Relaxed surfaces of C3Ti2Sc2Cu2 (P-3m1)

Miller indices refer to the conventional cell with roughly a = 3.2 Å, c = 13.1 Å. A slab's termination, or an adsorbate's site, needn't be the most stable one. Unless it was free, the lattice is the bulk crystal's, which may come from another functional.

A (0001) slab (3 C, 2 Cu, 2 Sc and 2 Ti atoms), relaxed in r2SCAN:
9
Lattice="3.1364 0 0 -1.5682 2.7162 0 0 0 26.8341" pbc="T T F"
Cu 1.568 0.905 7.559
Sc 0 0 9.679
C 0 1.811 10.921
Ti 1.568 0.905 12.193
C 0 0 13.417
Ti 0 1.811 14.641
C 1.568 0.905 15.913
Sc 0 0 17.155
Cu 0 1.811 19.276

A (0001) slab with H added as an adsorbate (9 C, 6 Cu, 1 H, 6 Sc and 6 Ti atoms), relaxed in r2SCAN with the first 21 atoms held:
28
Lattice="0 5.4324 0 -4.7046 2.7162 0 0 0 26.8341" pbc="T T F"
Cu -1.568 0.905 6.309
Cu -3.136 3.622 6.309
Cu 0 3.622 6.309
Sc 0 0 8.429
Sc -1.568 2.716 8.429
Sc -3.136 5.432 8.429
C -3.136 1.811 9.671
C 0 1.811 9.671
C -1.568 4.527 9.671
Ti -1.568 0.905 10.943
Ti -3.136 3.622 10.943
Ti 0 3.622 10.943
C 0 0 12.167
C -1.568 2.716 12.167
C -3.136 5.432 12.167
Ti -3.136 1.811 13.391
Ti 0 1.811 13.391
Ti -1.568 4.527 13.391
C -1.568 0.905 14.663
C -3.136 3.622 14.663
C 0 3.622 14.663
Sc -0.016 0.009 15.902
Sc -1.568 2.698 15.902
Sc -3.12 5.442 15.902
H -1.568 0.905 17.582
Cu -3.275 1.891 18.024
Cu -1.568 4.367 18.024
Cu -4.566 4.607 18.024

A (0001) slab with H added as an adsorbate (9 C, 6 Cu, 1 H, 6 Sc and 6 Ti atoms), relaxed in r2SCAN with the first 21 atoms held:
28
Lattice="0 5.4324 0 -4.7046 2.7162 0 0 0 26.8341" pbc="T T F"
Cu -1.568 0.905 6.309
Cu -3.136 3.622 6.309
Cu 0 3.622 6.309
Sc 0 0 8.429
Sc -1.568 2.716 8.429
Sc -3.136 5.432 8.429
C -3.136 1.811 9.671
C 0 1.811 9.671
C -1.568 4.527 9.671
Ti -1.568 0.905 10.943
Ti -3.136 3.622 10.943
Ti 0 3.622 10.943
C 0 0 12.167
C -1.568 2.716 12.167
C -3.136 5.432 12.167
Ti -3.136 1.811 13.391
Ti 0 1.811 13.391
Ti -1.568 4.527 13.391
C -1.568 0.905 14.663
C -3.136 3.622 14.663
C 0 3.622 14.663
Sc -0.007 0.004 15.877
Sc -1.571 2.702 15.894
Sc -3.126 5.442 15.894
H -0.973 0.562 17.768
Cu -1.502 4.286 18.039
Cu -4.463 4.59 18.039
Cu -3.511 2.027 18.093

A (0001) slab with H added as an adsorbate (9 C, 6 Cu, 1 H, 6 Sc and 6 Ti atoms), relaxed in r2SCAN with the first 21 atoms held:
28
Lattice="0 5.4324 0 -4.7046 2.7162 0 0 0 26.8341" pbc="T T F"
Cu -1.568 0.905 6.309
Cu -3.136 3.622 6.309
Cu 0 3.622 6.309
Sc 0 0 8.429
Sc -1.568 2.716 8.429
Sc -3.136 5.432 8.429
C -3.136 1.811 9.671
C 0 1.811 9.671
C -1.568 4.527 9.671
Ti -1.568 0.905 10.943
Ti -3.136 3.622 10.943
Ti 0 3.622 10.943
C 0 0 12.167
C -1.568 2.716 12.167
C -3.136 5.432 12.167
Ti -3.136 1.811 13.391
Ti 0 1.811 13.391
Ti -1.568 4.527 13.391
C -1.568 0.905 14.663
C -3.136 3.622 14.663
C 0 3.622 14.663
Sc -0.005 0.003 15.869
Sc -1.575 2.71 15.887
Sc -3.134 5.441 15.887
H -0.568 0.328 18.002
Cu -3.649 2.107 18.113
Cu -1.515 4.179 18.076
Cu -4.376 4.655 18.076

A (0001) slab (9 C, 6 Cu, 6 Sc and 6 Ti atoms), relaxed in r2SCAN with the first 21 atoms held:
27
Lattice="0 5.4324 0 -4.7046 2.7162 0 0 0 26.8341" pbc="T T F"
Cu -1.568 0.905 6.309
Cu -3.136 3.622 6.309
Cu 0 3.622 6.309
Sc 0 0 8.429
Sc -1.568 2.716 8.429
Sc -3.136 5.432 8.429
C -3.136 1.811 9.671
C 0 1.811 9.671
C -1.568 4.527 9.671
Ti -1.568 0.905 10.943
Ti -3.136 3.622 10.943
Ti 0 3.622 10.943
C 0 0 12.167
C -1.568 2.716 12.167
C -3.136 5.432 12.167
Ti -3.136 1.811 13.391
Ti 0 1.811 13.391
Ti -1.568 4.527 13.391
C -1.568 0.905 14.663
C -3.136 3.622 14.663
C 0 3.622 14.663
Sc -0.008 0.005 15.881
Sc -1.567 2.708 15.893
Sc -3.129 5.435 15.893
Cu -3.573 2.063 18.103
Cu -1.473 4.1 18.091
Cu -4.288 4.658 18.091

A (0001) slab (9 C, 6 Cu, 6 Sc and 6 Ti atoms), relaxed in HSE06+D4 with the first 21 atoms held:
27
Lattice="0 5.4324 0 -4.7046 2.7162 0 0 0 26.8341" pbc="T T F"
Cu -1.568 0.905 6.309
Cu -3.136 3.622 6.309
Cu 0 3.622 6.309
Sc 0 0 8.429
Sc -1.568 2.716 8.429
Sc -3.136 5.432 8.429
C -3.136 1.811 9.671
C 0 1.811 9.671
C -1.568 4.527 9.671
Ti -1.568 0.905 10.943
Ti -3.136 3.622 10.943
Ti 0 3.622 10.943
C 0 0 12.167
C -1.568 2.716 12.167
C -3.136 5.432 12.167
Ti -3.136 1.811 13.391
Ti 0 1.811 13.391
Ti -1.568 4.527 13.391
C -1.568 0.905 14.663
C -3.136 3.622 14.663
C 0 3.622 14.663
Sc -0.001 0 15.837
Sc -1.568 2.716 15.89
Sc -3.137 5.432 15.89
Cu -3.329 1.922 18.035
Cu -4.693 4.322 18.036
Cu -1.385 4.62 18.036

A (0001) slab with H added as an adsorbate (9 C, 6 Cu, 1 H, 6 Sc and 6 Ti atoms), relaxed in HSE06+D4 with the first 21 atoms held:
28
Lattice="0 5.4324 0 -4.7046 2.7162 0 0 0 26.8341" pbc="T T F"
Cu -1.568 0.905 6.309
Cu -3.136 3.622 6.309
Cu 0 3.622 6.309
Sc 0 0 8.429
Sc -1.568 2.716 8.429
Sc -3.136 5.432 8.429
C -3.136 1.811 9.671
C 0 1.811 9.671
C -1.568 4.527 9.671
Ti -1.568 0.905 10.943
Ti -3.136 3.622 10.943
Ti 0 3.622 10.943
C 0 0 12.167
C -1.568 2.716 12.167
C -3.136 5.432 12.167
Ti -3.136 1.811 13.391
Ti 0 1.811 13.391
Ti -1.568 4.527 13.391
C -1.568 0.905 14.663
C -3.136 3.622 14.663
C 0 3.622 14.663
Sc -0.017 0.01 15.866
Sc -1.568 2.697 15.866
Sc -3.12 5.442 15.866
H -1.568 0.905 17.552
Cu -3.317 1.915 18.05
Cu -1.568 4.319 18.05
Cu -4.524 4.631 18.05

A (0001) slab with H added as an adsorbate (9 C, 6 Cu, 1 H, 6 Sc and 6 Ti atoms), relaxed in HSE06+D4 with the first 21 atoms held:
28
Lattice="0 5.4324 0 -4.7046 2.7162 0 0 0 26.8341" pbc="T T F"
Cu -1.568 0.905 6.309
Cu -3.136 3.622 6.309
Cu 0 3.622 6.309
Sc 0 0 8.429
Sc -1.568 2.716 8.429
Sc -3.136 5.432 8.429
C -3.136 1.811 9.671
C 0 1.811 9.671
C -1.568 4.527 9.671
Ti -1.568 0.905 10.943
Ti -3.136 3.622 10.943
Ti 0 3.622 10.943
C 0 0 12.167
C -1.568 2.716 12.167
C -3.136 5.432 12.167
Ti -3.136 1.811 13.391
Ti 0 1.811 13.391
Ti -1.568 4.527 13.391
C -1.568 0.905 14.663
C -3.136 3.622 14.663
C 0 3.622 14.663
Sc -0.015 0.009 15.857
Sc -1.57 2.693 15.866
Sc -3.118 5.445 15.866
H -1.24 0.716 17.536
Cu -1.591 4.342 18.021
Cu -4.556 4.64 18.021
Cu -3.429 1.98 18.085
